Relaxed structures from a DFT study of Zn on Ga's site at the Ga core of the 90° Shockley partial in GaAs (F-43m)

They can include metastable forms and reference structures, such as a clean host or a free molecule. Learned potentials proposed many of the starting structures, and made any amorphous part.

The defect in the dipole's cell (As288Ga287Zn, charge -1), relaxed in r2SCAN:
576
Lattice="19.6274 -19.6999 0.0151 21.968 19.6999 -0.0305 0 0 16.0337" pbc="T T T"
As 20.46 -16.826 0.02
As 15.683 -13.535 0.019
As 22.634 -13.541 0.006
Ga 18.001 -12.714 0.016
As 10.979 -10.261 0.023
As 17.967 -10.251 0.012
Ga 20.285 -9.436 0.006
As 20.317 -6.976 0.008
Ga 22.634 -6.15 -0.001
Ga 29.509 -6.188 0.001
Ga 8.598 -6.142 0.019
Ga 15.693 -6.142 0.004
As 8.513 -3.683 0.019
As 15.816 -3.681 -0.002
As 22.753 -3.692 -0.005
Ga 3.83 -2.873 0.019
Ga 18.177 -2.866 0.002
As 18.508 -0.419 0
Ga 1.199 0.42 0.038
As 35.457 2.819 0.015
As 21.139 2.874 -0.005
As 14.378 3.015 0.016
Ga 30.606 3.598 0.042
Ga 23.477 3.705 -0.014
Ga 37.765 3.703 0.003
Ga 16.66 3.77 0.012
As 30.606 6.09 0.011
As 16.719 6.202 0.006
As 23.584 6.161 -0.006
Ga 32.942 6.946 -0.001
Ga 12.148 7.01 -0.01
Ga 19.014 7.007 -0.001
Ga 25.918 6.967 -0.006
As 12.138 9.433 -0.016
As 25.949 9.43 -0.005
As 19.026 9.452 0.002
Ga 14.437 10.227 0.015
Ga 28.276 10.248 0.002
Ga 21.327 10.268 -0.004
As 14.407 12.658 0.043
As 21.288 12.72 -0.001
As 28.247 12.715 -0.008
Ga 16.692 13.485 -0.01
Ga 23.592 13.541 -0.006
As 23.493 15.995 -0.007
Ga 18.857 16.803 -0.008
As 3.547 -0.413 0.051
Ga 7.909 0.461 0.058
Ga 31.884 -3.009 0.152
Ga 13.892 0.637 0.308
As 32.449 -0.621 0.62
Ga 11.681 0.628 1.412
As 34.696 -0.605 1.778
As 12.252 -3.589 1.882
As 28.754 -0.469 1.894
Ga 24.314 0.422 1.926
As 10.986 2.948 1.94
As 16.992 -16.82 2.029
Ga 19.294 -15.991 2.023
As 19.172 -13.536 2.017
As 26.047 -13.493 1.99
Ga 14.469 -12.754 2.023
Ga 21.475 -12.717 2.008
As 14.463 -10.267 2.015
As 21.437 -10.261 2.007
As 28.304 -10.241 1.99
Ga 30.616 -9.492 1.998
Ga 9.818 -9.406 2.031
Ga 16.795 -9.437 2.018
Ga 23.736 -9.428 2.004
As 30.603 -7.072 1.995
As 16.831 -6.965 2.023
As 23.762 -6.977 2.001
As 9.83 -6.913 2.02
Ga 19.168 -6.153 2.012
Ga 26.068 -6.167 1.991
Ga 12.178 -6.073 1.958
As 5.037 -3.677 2.032
As 19.291 -3.69 2.017
As 26.157 -3.713 1.981
Ga 35.104 -3.019 2.007
Ga 21.63 -2.857 1.996
Ga 28.467 -2.925 1.98
Ga 14.689 -2.812 1.992
As 21.951 -0.409 1.983
Ga 17.504 0.42 2.041
Ga 39.289 0.424 2
As 4.249 2.87 2.004
As 17.726 2.877 2.013
As 24.636 2.868 1.979
Ga 34.157 3.555 2.008
Ga 20.029 3.708 2.007
Ga 27.019 3.652 1.982
Ga 6.489 3.77 1.974
Ga 13.228 3.844 1.989
As 27.092 6.127 1.99
As 34.102 6.063 1.997
As 20.132 6.163 2.005
As 13.28 6.257 2.009
Ga 29.441 6.931 2.021
Ga 8.7 7.035 1.96
Ga 15.586 7.004 2.011
Ga 22.444 6.988 2.002
As 15.586 9.434 2.017
As 22.476 9.445 2.003
As 29.463 9.421 2.005
Ga 17.875 10.26 2.008
Ga 24.792 10.266 2.001
As 17.829 12.704 2.011
As 24.766 12.727 2.001
Ga 20.117 13.531 2.002
Ga 27.084 13.559 2.003
As 20.007 15.982 2
Ga 22.288 16.817 1.989
As 21.992 19.276 1.978
Ga 32.893 -6.296 2.089
Ga 7.354 -2.802 2.06
As 15.218 -0.4 2.079
Ga 4.677 0.424 2.065
As 31.705 2.758 2.096
As 32.855 -3.876 2.179
As 7.062 -0.34 2.184
Ga 31.029 0.366 2.326
As 11.786 -0.376 3.689
Ga 11.184 -2.766 3.93
As 38.076 -0.43 3.939
Ga 27.654 0.377 3.897
As 20.441 -16.828 4.029
Ga 22.727 -15.997 4.023
As 15.673 -13.549 4.024
As 22.616 -13.546 4.015
Ga 17.993 -12.724 4.019
Ga 24.902 -12.715 4.008
As 10.982 -10.276 4.027
As 17.965 -10.262 4.018
As 24.858 -10.271 4.007
Ga 27.151 -9.466 3.998
Ga 13.303 -9.401 4.014
Ga 20.282 -9.443 4.012
As 20.316 -6.984 4.012
As 27.149 -7.038 3.998
As 13.322 -6.909 3.997
Ga 29.46 -6.324 3.997
Ga 22.629 -6.152 4.004
Ga 15.675 -6.115 4.029
Ga 8.673 -6.019 4.027
As 29.449 -3.915 3.971
As 22.742 -3.697 3.997
As 15.773 -3.645 4.043
As 8.701 -3.507 4.027
Ga 3.782 -2.882 4.019
Ga 25.059 -2.876 3.983
Ga 18.155 -2.849 4.024
As 3.442 -0.427 3.997
As 25.335 -0.425 3.966
Ga 1.118 0.414 4.006
Ga 20.863 0.422 4.026
Ga 35.678 0.394 3.968
As 28.15 2.811 4.008
As 35.414 2.847 4.005
As 14.297 2.877 3.97
As 21.158 2.873 4.005
As 7.582 3.007 3.991
Ga 16.591 3.697 4.009
Ga 23.496 3.698 3.993
Ga 37.749 3.687 3.993
Ga 9.857 3.827 3.952
As 30.595 6.092 4.05
As 16.687 6.15 4.014
As 23.601 6.16 3.998
As 9.85 6.251 3.95
Ga 32.943 6.927 4.01
Ga 12.141 7.034 4.008
Ga 18.986 6.977 4.009
Ga 25.935 6.976 3.995
As 19.009 9.428 4.011
As 25.973 9.447 3.998
As 12.131 9.454 4.004
Ga 14.442 10.209 4.029
Ga 21.31 10.256 4.006
Ga 28.305 10.286 4.005
As 21.268 12.709 4.007
As 28.309 12.772 3.998
Ga 16.678 13.509 4.022
Ga 23.57 13.529 4
As 23.455 15.983 3.996
Ga 18.835 16.818 3.996
As 36.21 -3.745 4.051
As 18.514 -0.405 4.087
Ga 14.078 0.404 4.073
Ga 30.573 3.604 4.094
As 14.417 12.629 4.059
Ga 31.672 -3.045 4.17
Ga 8.092 0.621 4.256
As 31.144 -0.643 4.589
Ga 10.312 0.615 5.333
As 28.869 -0.638 5.75
As 10.951 2.933 5.917
As 16.953 -16.831 6.036
Ga 19.262 -16.005 6.03
As 19.155 -13.546 6.028
As 26.041 -13.501 6.022
Ga 14.503 -12.714 6.032
Ga 21.46 -12.728 6.022
As 21.422 -10.271 6.02
As 28.302 -10.252 5.999
As 14.48 -10.24 6.018
Ga 30.605 -9.473 6.021
Ga 9.82 -9.415 6.031
Ga 16.809 -9.429 6.023
Ga 23.722 -9.443 6.009
As 30.591 -7.054 6.023
As 16.845 -6.965 6.02
As 23.741 -6.995 6.01
As 9.828 -6.921 6.025
Ga 19.178 -6.153 6.019
Ga 26.046 -6.203 6.005
Ga 12.169 -6.063 6.018
As 26.105 -3.758 5.994
As 4.999 -3.712 6.01
As 19.302 -3.696 6.018
As 12.223 -3.572 6.021
Ga 28.407 -3.034 5.96
Ga 21.64 -2.864 6.01
Ga 35.036 -2.898 6.042
Ga 7.299 -2.821 5.998
As 6.747 -0.409 6.013
As 21.964 -0.417 6.025
As 34.721 -0.447 6.017
Ga 4.469 0.411 6.027
Ga 24.293 0.427 5.996
Ga 39.205 0.406 5.98
As 4.234 2.873 6.011
As 17.7 2.869 6.018
As 24.622 2.873 6.004
Ga 13.239 3.73 5.977
Ga 20.02 3.692 6.007
Ga 26.988 3.68 5.992
Ga 34.232 3.669 6.048
Ga 6.491 3.762 6.015
As 27.082 6.145 6.006
As 34.154 6.138 6.016
As 13.262 6.175 5.994
As 20.126 6.151 6.009
Ga 8.7 7.018 5.965
Ga 15.56 6.977 6.017
Ga 22.441 6.974 6.002
Ga 29.429 6.954 6.037
As 15.573 9.415 6.033
As 22.47 9.431 6.005
As 29.459 9.434 6.016
Ga 17.863 10.249 6.015
Ga 24.787 10.247 6.002
As 17.82 12.695 6.023
As 24.75 12.707 5.999
Ga 20.103 13.537 6.008
Ga 27.065 13.533 5.994
As 19.99 15.991 6.006
Ga 22.271 16.822 5.995
As 21.945 19.279 5.967
Ga 32.888 -6.275 6.066
As 32.834 -3.86 6.12
Ga 14.632 -2.785 6.069
Ga 17.325 0.426 6.087
As 31.891 2.837 6.096
As 14.933 -0.335 6.222
Ga 32.392 0.428 6.346
As 10.172 -0.391 7.629
Ga 10.803 -2.778 7.92
As 25.485 -0.427 7.938
Ga 27.892 0.392 7.872
Ga 9.857 3.798 7.91
As 20.433 -16.832 8.033
Ga 22.722 -16.004 8.03
As 15.676 -13.545 8.04
As 22.617 -13.548 8.024
Ga 17.992 -12.72 8.037
Ga 24.894 -12.685 8.014
As 10.981 -10.269 8.041
As 17.963 -10.256 8.032
As 24.861 -10.248 8.015
Ga 27.163 -9.458 8.007
Ga 13.308 -9.42 8.027
Ga 20.281 -9.439 8.027
As 20.314 -6.979 8.027
As 27.164 -7.023 8.011
As 13.343 -6.939 8.008
Ga 22.631 -6.153 8.019
Ga 29.462 -6.243 8.022
Ga 8.592 -6.14 8.024
Ga 15.692 -6.141 8.029
As 29.477 -3.821 7.997
As 8.501 -3.683 8.011
As 15.812 -3.681 8.031
As 22.75 -3.694 8.016
As 36.185 -3.732 8.043
Ga 3.796 -2.886 8.021
Ga 18.175 -2.868 8.029
Ga 25.074 -2.867 8.003
As 3.415 -0.436 8.038
As 18.499 -0.421 8.047
As 38.167 -0.429 8.018
Ga 1.09 0.407 8.02
Ga 7.876 0.403 7.984
Ga 20.833 0.421 8.016
As 28.19 2.838 7.97
As 35.433 2.804 8.036
As 7.628 2.882 7.989
As 21.138 2.869 8.017
As 14.363 3.004 8.014
Ga 23.477 3.698 8.008
Ga 37.735 3.688 8.025
Ga 16.648 3.759 8.019
As 30.605 6.09 8.036
As 9.84 6.224 7.962
As 16.711 6.193 8.022
As 23.584 6.154 8.012
Ga 32.947 6.934 8.028
Ga 12.139 7.001 7.989
Ga 19.006 7 8.013
Ga 25.919 6.961 8.012
As 12.133 9.426 7.997
As 19.019 9.446 8.017
As 25.947 9.424 8.011
Ga 14.428 10.234 8.034
Ga 28.275 10.242 8.021
Ga 21.318 10.264 8.008
As 21.273 12.716 8.007
As 28.244 12.708 8.006
Ga 16.663 13.527 8.019
Ga 23.575 13.532 8.002
As 23.464 15.985 7.994
Ga 18.821 16.817 8.012
Ga 31.741 -2.998 8.12
Ga 35.803 0.327 8.098
Ga 30.602 3.598 8.076
As 14.391 12.666 8.068
Ga 13.886 0.624 8.3
As 32.209 -0.683 8.436
Ga 11.608 0.678 9.262
As 12.206 -3.544 9.9
As 10.99 2.979 9.89
As 16.982 -16.83 10.047
Ga 19.279 -15.998 10.041
As 19.171 -13.541 10.036
As 26.046 -13.503 10.001
Ga 14.467 -12.759 10.045
Ga 21.472 -12.723 10.029
As 14.464 -10.27 10.034
As 21.434 -10.266 10.027
As 28.31 -10.259 10.008
Ga 30.618 -9.488 10.013
Ga 9.817 -9.408 10.045
Ga 16.795 -9.438 10.038
Ga 23.732 -9.435 10.023
As 30.607 -7.068 10.011
As 16.832 -6.967 10.044
As 23.755 -6.985 10.022
As 9.822 -6.913 10.028
Ga 19.169 -6.155 10.034
Ga 26.06 -6.178 10.014
Ga 12.161 -6.044 9.977
As 4.999 -3.709 10.034
As 19.293 -3.693 10.04
As 26.147 -3.726 10.01
Ga 7.31 -2.851 10.035
Ga 21.633 -2.859 10.02
Ga 28.452 -2.936 10.002
Ga 14.653 -2.818 10.015
As 28.741 -0.483 9.956
As 6.937 -0.423 10.032
As 21.954 -0.412 10.01
Ga 4.591 0.395 10.01
Ga 24.319 0.417 9.951
Ga 39.299 0.411 10.012
As 4.256 2.859 10.009
As 17.706 2.872 10.029
As 24.638 2.865 10.001
Ga 20.017 3.7 10.023
Ga 27.021 3.651 10.002
Ga 6.508 3.759 9.978
Ga 13.233 3.858 9.982
As 34.107 6.047 10.026
As 27.092 6.125 10.01
As 20.124 6.155 10.018
As 13.278 6.267 10.016
Ga 29.445 6.924 10.047
Ga 8.705 7.011 9.972
Ga 15.584 7.01 10.024
Ga 22.436 6.981 10.015
As 15.582 9.441 10.033
As 22.467 9.437 10.015
As 29.463 9.416 10.025
Ga 17.871 10.266 10.02
Ga 24.782 10.255 10.013
As 17.825 12.709 10.018
As 24.748 12.712 10.01
Ga 20.113 13.534 10.013
Ga 27.063 13.536 10.012
As 20.004 15.981 10.005
Ga 22.283 16.813 10
As 21.995 19.271 10.005
Ga 32.883 -6.224 10.1
As 32.852 -3.802 10.144
Ga 35.091 -2.83 10.055
As 15.136 -0.4 10.123
As 34.638 -0.444 10.084
Ga 17.45 0.419 10.077
As 31.728 2.728 10.106
Ga 34.182 3.528 10.054
Ga 31.053 0.323 10.281
As 11.518 -0.318 11.694
Ga 27.639 0.386 11.922
Ga 35.956 0.38 11.917
Ga 9.894 3.788 11.918
As 20.451 -16.831 12.043
Ga 22.742 -16.008 12.032
As 22.625 -13.553 12.031
As 15.691 -13.539 12.043
Ga 18.004 -12.717 12.038
Ga 24.908 -12.715 12.02
As 10.979 -10.275 12.044
As 17.972 -10.257 12.036
As 24.865 -10.271 12.023
Ga 27.16 -9.471 12.012
Ga 13.299 -9.398 12.026
Ga 20.288 -9.441 12.031
As 20.32 -6.984 12.031
As 27.157 -7.041 12.016
As 13.316 -6.903 12.006
Ga 29.466 -6.315 12.01
Ga 22.632 -6.153 12.024
Ga 15.671 -6.114 12.046
Ga 8.657 -6.039 12.034
As 29.468 -3.907 11.989
As 22.747 -3.7 12.021
As 36.238 -3.737 12.027
As 8.657 -3.536 12.025
Ga 3.789 -2.888 12.033
Ga 18.146 -2.851 12.04
Ga 25.064 -2.879 12.011
Ga 11.103 -2.763 11.959
As 3.486 -0.429 12.027
As 25.332 -0.428 11.995
Ga 1.158 0.414 12.027
Ga 20.846 0.422 12.039
Zn 7.596 0.643 12.04
As 28.156 2.812 12.027
As 14.267 2.892 11.984
As 21.149 2.872 12.021
As 7.626 3.01 11.997
Ga 16.581 3.694 12.026
Ga 23.489 3.698 12.007
Ga 37.76 3.7 12.019
As 16.68 6.149 12.027
As 9.861 6.223 11.971
As 23.595 6.159 12.013
Ga 32.946 6.927 12.025
Ga 12.144 7.04 12.018
Ga 18.983 6.973 12.021
Ga 25.93 6.975 12.009
As 19.009 9.424 12.019
As 25.966 9.445 12.013
As 12.133 9.461 12.021
Ga 14.441 10.232 12.04
Ga 21.309 10.254 12.02
Ga 28.298 10.279 12.02
As 21.27 12.707 12.017
As 28.294 12.762 12.011
Ga 16.689 13.524 12.029
Ga 23.571 13.528 12.014
As 23.461 15.982 12.008
Ga 18.872 16.817 12.022
As 15.762 -3.645 12.057
As 18.49 -0.406 12.104
As 38.283 -0.429 12.05
Ga 13.942 0.43 12.085
As 35.463 2.829 12.051
Ga 30.597 3.568 12.103
As 30.604 6.069 12.071
As 14.419 12.659 12.06
Ga 31.696 -3.033 12.164
As 31.222 -0.632 12.644
As 28.906 -0.607 13.754
Ga 10.855 0.659 13.786
As 34.887 -0.452 13.941
As 19.172 -13.538 14.045
As 26.052 -13.49 14.038
Ga 14.509 -12.709 14.041
Ga 21.476 -12.723 14.037
As 21.434 -10.266 14.036
As 28.316 -10.251 14.015
As 14.482 -10.237 14.028
Ga 30.616 -9.46 14.04
Ga 9.815 -9.412 14.046
Ga 16.811 -9.428 14.037
Ga 23.733 -9.436 14.025
As 16.846 -6.966 14.033
As 23.755 -6.987 14.028
As 30.61 -7.036 14.037
As 9.819 -6.918 14.041
Ga 19.179 -6.154 14.033
Ga 26.062 -6.191 14.02
Ga 12.162 -6.071 14.028
As 5.01 -3.706 14.032
As 19.301 -3.698 14.029
As 26.138 -3.747 14.016
As 12.212 -3.576 14.019
Ga 28.443 -2.999 13.971
Ga 21.638 -2.865 14.024
Ga 35.103 -2.913 14.023
Ga 7.324 -2.849 14.028
As 21.957 -0.417 14.032
Ga 4.595 0.402 14.036
Ga 24.277 0.435 14.006
Ga 39.375 0.429 14.031
As 4.269 2.865 14.021
As 17.69 2.871 14.034
As 24.62 2.878 14.018
As 10.974 3.043 13.979
Ga 20.014 3.694 14.021
Ga 26.987 3.688 14.001
Ga 34.265 3.679 14.047
Ga 6.518 3.774 14.015
Ga 13.298 3.783 14.017
As 34.159 6.146 14.034
As 13.273 6.213 14.016
As 20.123 6.154 14.025
As 27.079 6.151 14.02
Ga 8.714 7.013 13.984
Ga 15.576 6.994 14.033
Ga 22.439 6.977 14.017
Ga 29.43 6.95 14.046
As 15.58 9.429 14.042
As 22.47 9.435 14.022
As 29.456 9.432 14.031
Ga 17.876 10.247 14.025
Ga 24.787 10.252 14.018
As 17.84 12.687 14.022
As 24.754 12.712 14.017
Ga 20.125 13.531 14.028
Ga 27.07 13.537 14.011
As 20.026 15.98 14.026
Ga 22.307 16.819 14.023
As 22.072 19.282 14.032
As 16.987 -16.823 14.059
Ga 19.288 -15.996 14.051
Ga 32.908 -6.259 14.081
As 32.88 -3.831 14.124
Ga 14.621 -2.78 14.079
As 6.935 -0.414 14.066
Ga 17.291 0.43 14.093
As 31.933 2.804 14.126
As 14.874 -0.32 14.219
Ga 32.626 0.415 14.349
As 10.206 -0.438 15.837
As 25.472 -0.42 15.942
Ga 27.873 0.403 15.859
Ga 35.94 0.373 15.946
Ga 22.747 -15.999 16.04
Ga 24.908 -12.67 16.032
As 24.88 -10.229 16.031
Ga 13.31 -9.425 16.036
Ga 27.184 -9.427 16.018
As 27.203 -6.983 16.024
As 13.347 -6.948 16.013
As 36.231 -3.779 16.022
As 29.565 -3.736 16.017
Ga 10.841 -2.854 15.96
Ga 25.075 -2.861 16.01
As 38.253 -0.433 16.016
Ga 20.835 0.426 16.016
As 28.189 2.845 15.979
As 7.637 2.918 16.018
Ga 9.873 3.818 16.022
As 9.848 6.239 15.995
